Relaxed structures: amorphous Al54Ge46 oxide

A learned potential made each cell by melting and quenching, and DFT then relaxed it at 0 K.

A cell of the glass, with its volume free (Al20Ge17O64), relaxed in r2SCAN+rVV10:
101
Lattice="10.5956 0 0 0 10.5956 0 0 0 10.5956" pbc="T T T"
O 9.047 3.3 0.01
Al 0.851 10.238 0.006
Al 8.847 1.48 0.271
O 1.579 3.457 0.348
O 6.74 2.393 0.364
Al 10.559 4.216 0.43
O 3.056 5.917 0.374
O 10.564 1.244 0.48
O 6.624 8.806 0.538
O 10.28 6.001 0.593
Al 2.709 7.629 0.813
Al 3.916 0.149 0.906
O 2.21 0.462 0.872
Al 3.067 4.096 1.2
Al 0.018 7.715 1.189
O 4.014 8.919 1.164
O 6.875 4.96 1.299
O 10.484 9.532 1.441
Al 1.279 1.943 1.478
O 8.129 0.793 1.742
Ge 5.657 8.426 1.909
O 4.953 0.987 2.015
Ge 6.579 1.538 1.955
O 1.579 7.352 2.125
O 10.499 3.751 2.193
O 2.621 2.661 2.414
O 5.053 6.827 2.426
O 3.703 4.673 2.808
Ge 6.807 5.761 2.786
O 7.372 7.47 2.757
O 9.927 7.58 2.974
Ge 10.422 10.045 3.083
O 0.552 1.076 3.163
O 5.953 9.6 3.183
O 6.734 2.666 3.314
Ge 9.805 4.29 3.677
O 8.195 5.042 3.805
Al 1.036 7.318 3.812
Al 4.232 5.987 3.858
Ge 8.495 8.147 3.946
O 8.885 9.884 3.918
Ge 3.136 3.384 4.014
O 0.88 9.194 4.251
O 0.283 5.539 4.364
O 5.953 5.559 4.376
O 2.792 6.962 4.376
O 9.548 2.785 4.598
O 4.279 2.268 4.712
Ge 0.421 1.897 4.77
Ge 5.992 2.28 4.843
Ge 5.869 9.705 4.912
O 1.694 3.026 4.98
O 3.562 4.834 5.272
O 4.264 9.172 5.328
O 8.972 7.235 5.404
O 7.154 8.647 5.442
O 6.358 0.69 5.477
Al 7.377 5.063 5.586
O 0.857 7.378 5.841
O 0.537 0.646 6.026
O 6.71 3.401 6.035
Ge 2.503 6.113 5.978
Al 0.492 9.216 6.048
Ge 10.192 6.008 6.166
O 9.004 4.739 6.271
O 1.159 5.16 6.761
O 6.954 6.323 6.851
Al 8.242 8.06 6.867
Ge 3.571 8.782 6.905
O 9.476 9.446 6.955
O 1.963 9.515 7.014
O 3.417 7.051 7.14
O 3.239 1.201 7.509
Ge 1.571 0.902 7.572
O 8.636 1.747 7.612
Al 7.188 2.647 7.635
O 0.891 2.539 7.835
O 9.668 6.927 7.756
Al 9.35 0.275 8.09
O 5.827 1.659 8.148
O 4.658 9.382 8.092
Ge 1.427 4.113 8.222
Al 4.58 0.487 8.335
O 3.074 4.561 8.354
O 7.387 8.21 8.494
Ge 6.733 6.49 8.565
O 0.483 0.124 8.782
O 6.619 3.791 8.94
O 0.137 4.848 9.188
O 5.246 6.393 9.35
Ge 9.703 6.417 9.474
Al 4.008 5.241 9.647
O 8.024 5.742 9.594
O 8.509 0.043 9.68
Al 5.403 2.497 9.764
O 4.485 0.908 10.031
Al 7.926 9.004 10.047
O 9.398 8.038 10.298
Al 7.492 4.132 10.484
O 1.473 8.491 10.454
O 4.356 3.726 10.559

A cell of the glass, with its volume free (Al20Ge17O64), relaxed in r2SCAN+rVV10:
101
Lattice="10.5913 0 0 0 10.5913 0 0 0 10.5913" pbc="T T T"
Al 1.499 2.117 0.133
O 4.512 6.636 0.077
Al 6.906 4.286 0.208
O 10.001 6.724 0.554
O 9.844 9.729 0.601
O 8.252 1.473 0.82
O 2.942 3.057 0.862
O 1.809 8.684 0.934
O 8.466 4.325 0.968
Al 0.038 8.273 1.081
Ge 9.639 0.637 1.401
O 5.599 4.308 1.409
O 3.733 10.113 1.397
Ge 9.748 5.309 1.522
Ge 5.296 0.353 1.564
Ge 4.909 6.022 1.615
O 0.606 1.5 1.714
O 0.664 4.487 1.936
O 6.479 9.806 2.046
O 3.533 5.101 2.419
O 6.026 6.891 2.544
Al 2.573 9.269 2.542
O 5.245 1.754 2.611
Al 4.37 3.36 2.578
O 0.081 8.171 2.83
O 9.087 0.191 3.072
Ge 1.949 4.635 3.118
O 9.176 5.738 3.215
Al 1.464 1.516 3.305
O 3.238 7.879 3.303
Al 7.604 9.788 3.324
O 2.549 2.953 3.366
O 2.125 10.571 3.52
Ge 9.628 7.385 3.94
O 7.99 8.14 3.945
O 7.923 2.789 4.118
O 5.165 3.628 4.182
Al 6.429 6.998 4.232
Al 8.9 1.343 4.488
O 0.159 1.734 4.494
Al 6.156 2.153 4.507
Al 8.468 4.46 4.495
O 1.674 5.532 4.524
O 7.163 0.392 4.595
O 7.095 5.459 4.847
O 5.569 8.598 4.842
Ge 3.894 7.725 4.884
O 4.815 6.241 4.987
O 4.945 0.976 5.248
O 9.819 4.363 5.513
O 10.297 7.17 5.492
Al 5.574 4.696 5.623
Al 5.923 10.114 5.738
Al 0.411 5.565 5.758
O 9.252 0.862 6.168
Ge 0.509 1.141 6.18
O 2.238 1.761 6.279
O 6.334 3.008 6.346
O 3.073 8.25 6.269
O 0.997 10.026 6.321
Al 3.983 1.733 6.452
O 7.47 9.514 6.696
O 3.849 3.519 6.778
O 7.996 6.598 7.11
O 1.476 5.048 7.158
O 4.84 10.002 7.237
O 0.338 2.606 7.35
Al 2.086 3.327 7.286
O 5.724 5.159 7.432
Al 8.541 0.184 7.656
Ge 7.326 8.11 7.759
Al 3.909 8.493 7.844
Ge 0.653 9.08 7.761
Ge 5.52 3.446 7.977
O 0.472 7.306 8.024
O 4.73 1.715 8.149
O 5.645 7.741 8.131
O 3.495 6.753 8.298
Ge 1.83 6.269 8.432
O 9.852 9.87 8.361
O 8.677 1.776 8.585
Ge 9.874 3.043 8.715
O 9.483 4.767 8.661
O 2.206 9.05 8.673
O 7.073 0.078 8.829
Ge 8.376 6.103 8.794
Ge 5.285 0.165 8.871
O 2.248 3.025 9.017
Al 5.164 6.149 8.967
O 8.31 7.856 9.242
O 4.577 4.403 9.387
O 6.724 3.102 9.46
O 4.342 9.408 9.578
O 6.89 5.703 9.734
Al 7.418 1.505 9.907
O 1.845 5.507 10.025
O 2.017 0.632 10.062
Ge 3.015 4.17 10.094
O 10.559 2.799 10.256
Ge 2.728 9.716 10.35
O 5.632 0.99 10.536

A cell of the glass, with its volume free (Al20Ge17O64), relaxed in r2SCAN+rVV10:
101
Lattice="10.6297 0 0 0 10.6297 0 0 0 10.6297" pbc="T T T"
Ge 3.261 0.594 0.211
Ge 9.828 3.361 0.42
O 4.049 2.184 0.467
O 0.694 8.156 0.59
Al 8.355 0.543 0.779
O 3.297 6.938 0.834
O 8.401 8.795 0.811
O 0.653 2.618 0.911
Ge 8.098 7.013 0.862
O 10.082 0.061 0.953
O 4.464 9.922 0.951
O 6.232 2.979 1.086
Ge 10.064 8.948 1.377
Al 1.701 7.052 1.465
O 2.306 0.508 1.724
O 6.639 6.588 1.676
Al 0.704 1.094 1.752
O 9.465 6.49 1.809
O 1.235 5.319 1.888
O 9.008 3.843 2.043
Al 4.846 2.499 2.101
Al 7.491 2.841 2.33
O 8.099 1.081 2.511
Al 10.155 5.129 2.781
Al 4.643 9.941 2.793
O 6.184 9.118 2.968
O 4.689 1.031 3.14
O 3.452 3.183 3.135
Ge 2.172 4.415 3.106
O 1.627 7.712 3.134
O 9.74 9.099 3.147
Ge 6.172 7.39 3.197
O 10.61 1.092 3.396
O 6.204 3.128 3.486
O 4.61 6.76 3.493
O 0.705 3.606 3.622
Al 9.16 0.14 3.76
O 3.535 9.284 3.995
Al 3.147 7.454 4.082
O 10.528 6.131 4.188
Al 0.142 7.979 4.212
Al 3.703 1.788 4.437
O 2.679 5.516 4.366
O 7.236 6.833 4.509
Al 0.837 2.092 4.624
O 2.238 0.929 4.757
Al 6.112 3.074 5.229
O 0.681 9.389 5.242
Al 2.415 9.794 5.338
O 8.848 4.68 5.455
O 8.799 10.378 5.491
O 7.539 2.16 5.683
O 9.684 7.65 5.75
O 4.773 2.054 5.805
O 2.194 3.153 5.842
O 2.672 7.773 5.794
O 10.332 2.32 5.888
O 5.908 4.632 5.888
Al 2.497 4.898 5.996
Ge 10.002 5.935 5.977
Ge 6.445 6.246 5.982
Ge 8.884 3.101 6.274
O 5.353 7.596 6.362
Al 9.996 9.17 6.587
O 0.97 5.427 6.658
Ge 7.67 0.085 6.902
O 3.072 10.062 7.011
O 5.921 10.613 6.989
O 3.602 5.511 7.143
Ge 3.783 7.257 7.078
Ge 1.786 2.383 7.446
O 0.894 0.905 7.488
O 7.298 6.342 7.545
O 8.293 9.1 7.555
Ge 4.811 1.222 7.715
O 8.596 3.617 7.901
O 9.705 5.945 7.876
O 0.442 8.978 7.97
O 8.372 1.118 8.068
O 3.356 2.135 8.152
Ge 1.719 10.123 8.188
O 0.931 3.445 8.512
Al 7.458 7.856 8.499
Ge 0.523 5.147 8.586
O 5.888 2.34 8.669
Al 8.248 5.205 8.79
O 3.619 7.653 8.773
Al 7.682 2.481 8.972
O 4.47 0.149 9.256
O 6.15 8.388 9.492
O 1.643 5.967 9.603
O 7.131 4.159 9.691
O 8.169 6.764 9.769
O 4.379 4.837 9.939
Ge 3.395 6.239 9.87
O 1.952 10.557 9.863
O 9.838 4.725 9.983
Al 5.485 3.51 10.097
Ge 5.641 9.844 10.19
O 6.917 0.297 10.547
O 8.668 2.123 10.536
